Relaxed crystal structures

CsScZr2N4 (R-3m), relaxed in r2SCAN:
{"group": "R-3m", "cell": {"a": 3.306, "c": 36.861}, "sites": [["Cs", "3b", 0, 0, 0.5], ["Sc", "3a", 0, 0, 0], ["Zr", "6c", 0, 0, 0.26], ["N", "6c", 0, 0, 0.3677], ["N", "6c", 0, 0, 0.0994]]}

CsZr3N4 (R-3m), relaxed in r2SCAN:
{"group": "R-3m", "cell": {"a": 3.313, "c": 37.15}, "sites": [["Cs", "3b", 0, 0, 0.5], ["Zr", "3a", 0, 0, 0], ["Zr", "6c", 0, 0, 0.2594], ["N", "6c", 0, 0, 0.3682], ["N", "6c", 0, 0, 0.0999]]}

CsZr2N3 (P-6m2), relaxed in r2SCAN:
{"group": "P-6m2", "cell": {"a": 3.334, "c": 9.854}, "sites": [["Cs", "1b", 0, 0, 0.5], ["Zr", "2h", "1/3", "2/3", 0.1529], ["N", "1a", 0, 0, 0], ["N", "2i", "2/3", "1/3", 0.2474]]}

CsZr2N3 (P63/mmc), relaxed in r2SCAN:
{"group": "P6_3/mmc", "cell": {"a": 3.342, "c": 19.413}, "sites": [["Cs", "2b", 0, 0, 0.25], ["Zr", "4f", "1/3", "2/3", 0.0733], ["N", "2a", 0, 0, 0], ["N", "4f", "2/3", "1/3", 0.1221]]}

InZr2N3 (P21/m), relaxed in r2SCAN:
{"group": "P2_1/m", "cell": {"a": 5.657, "b": 3.284, "c": 10.173, "beta": 92.15}, "sites": [["In", "2e", 0.2329, 0.25, 0.4137], ["Zr", "2e", 0.5981, 0.25, 0.1475], ["Zr", "2e", 0.907, 0.25, 0.8651], ["N", "2e", 0.2541, 0.25, -0.0045], ["N", "2e", 0.9441, 0.25, 0.2321], ["N", "2e", 0.5752, 0.25, 0.7617]]}

CsSc2Zr2N5 (P21/m), relaxed in r2SCAN:
{"group": "P2_1/m", "cell": {"a": 5.601, "b": 3.289, "c": 16.93, "beta": 95.49}, "sites": [["Cs", "2e", 0.2294, 0.25, 0.4248], ["Sc", "2e", 0.4404, 0.25, 0.0759], ["Sc", "2e", 0.0605, 0.25, 0.9231], ["Zr", "2e", 0.8222, 0.25, 0.2403], ["Zr", "2e", 0.6747, 0.25, 0.765], ["N", "2e", 0.7485, 0.25, -0.0001], ["N", "2e", 0.1269, 0.25, 0.151], ["N", "2e", 0.3702, 0.25, 0.8475], ["N", "2e", 0.4988, 0.25, 0.2938], ["N", "2e", 0.9905, 0.25, 0.7031]]}
